Relaxed crystal structures

C22F14 (P21/c), relaxed in r2SCAN+D4:
{"group": "P2_1/c", "cell": {"a": 15.402, "b": 4.393, "c": 11.419, "beta": 91.51}, "sites": [["C", "4e", 0.0149, 0.2194, 0.0856], ["C", "4e", 0.0699, 0.6136, 0.4329], ["C", "4e", 0.0855, 0.115, 0.0226], ["C", "4e", 0.1412, 0.7167, 0.3695], ["C", "4e", 0.1709, 0.2208, 0.0407], ["C", "4e", 0.2251, 0.6091, 0.3873], ["C", "4e", 0.2407, 0.1193, 0.9772], ["C", "4e", 0.2968, 0.7115, 0.3221], ["C", "4e", 0.3267, 0.2318, 0.994], ["C", "4e", 0.3779, 0.5955, 0.3412], ["C", "4e", 0.3927, 0.1311, 0.9272], ["F", "4e", 0.0291, 0.0686, 0.6675], ["F", "4e", 0.1275, 0.5705, 0.7876], ["F", "4e", 0.1857, 0.0672, 0.6227], ["F", "4e", 0.2868, 0.5736, 0.7403], ["F", "4e", 0.3449, 0.0546, 0.5739], ["F", "4e", 0.4444, 0.6932, 0.2804], ["F", "4e", 0.4719, 0.2467, 0.9399]]}

ZnAlF5·2H2O (Imma), relaxed in r2SCAN+D4:
{"group": "Imma", "cell": {"a": 7.175, "b": 10.36, "c": 6.417}, "sites": [["Zn", "4a", 0, 0, 0], ["Al", "4c", 0.25, 0.25, 0.25], ["O", "8h", 0, 0.0693, 0.7067], ["H", "16j", 0.1084, 0.0909, 0.6228], ["F", "4e", 0, 0.25, 0.3126], ["F", "16j", 0.2137, 0.1275, 0.0565]]}

SiC2N6H12F6 (C2/m), relaxed in r2SCAN+D4:
{"group": "C2/m", "cell": {"a": 12.559, "b": 7.253, "c": 5.908, "beta": 114.82}, "sites": [["Si", "2a", 0, 0, 0], ["C", "4i", 0.277, 0, 0.7278], ["N", "4i", 0.3815, 0, 0.7195], ["N", "8j", 0.2242, 0.1587, 0.7278], ["H", "8j", 0.0737, 0.38, 0.2555], ["H", "8j", 0.1471, 0.1591, 0.7437], ["H", "8j", 0.232, 0.2209, 0.2522], ["F", "4i", 0.1475, 0, 0.1681], ["F", "8j", 0.0144, 0.1657, 0.8119]]}

AsF5 (P63/mmc), relaxed in r2SCAN+D4:
{"group": "P6_3/mmc", "cell": {"a": 5.625, "c": 6.198}, "sites": [["As", "2c", "1/3", "2/3", 0.25], ["F", "4f", "1/3", "2/3", 0.5274], ["F", "6h", 0.1613, 0.3226, 0.25]]}

KrF2 (P42/mnm), relaxed in r2SCAN+D4:
{"group": "P4_2/mnm", "cell": {"a": 4.523, "c": 5.81}, "sites": [["Kr", "2a", 0, 0, 0], ["F", "4f", 0.297, 0.297, 0]]}

MoF6 (Im-3m), relaxed in r2SCAN+D4:
{"group": "Im-3m", "cell": {"a": 6.398}, "sites": [["Mo", "2a", 0, 0, 0], ["F", "12e", 0.2858, 0, 0]]}

LiTaF6 (R-3), relaxed in r2SCAN+D4:
{"group": "R-3", "cell": {"a": 5.124, "c": 13.617}, "sites": [["Li", "3a", 0, 0, 0], ["Ta", "3b", 0, 0, 0.5], ["F", "18f", 0.0082, 0.3909, 0.2476]]}

Li2ZrF6 (P-31m), relaxed in r2SCAN+D4:
{"group": "P-31m", "cell": {"a": 4.938, "c": 4.633}, "sites": [["Li", "2c", "1/3", "2/3", 0], ["Zr", "1b", 0, 0, 0.5], ["F", "6k", 0.3311, 0, 0.2429]]}

NdSeF (P4/nmm), relaxed in r2SCAN+D4:
{"group": "P4/nmm", "origin": 2, "cell": {"a": 4.032, "c": 7.133}, "sites": [["Nd", "2c", 0.25, 0.25, 0.2167], ["Se", "2c", 0.25, 0.25, 0.6472], ["F", "2a", 0.75, 0.25, 0]]}
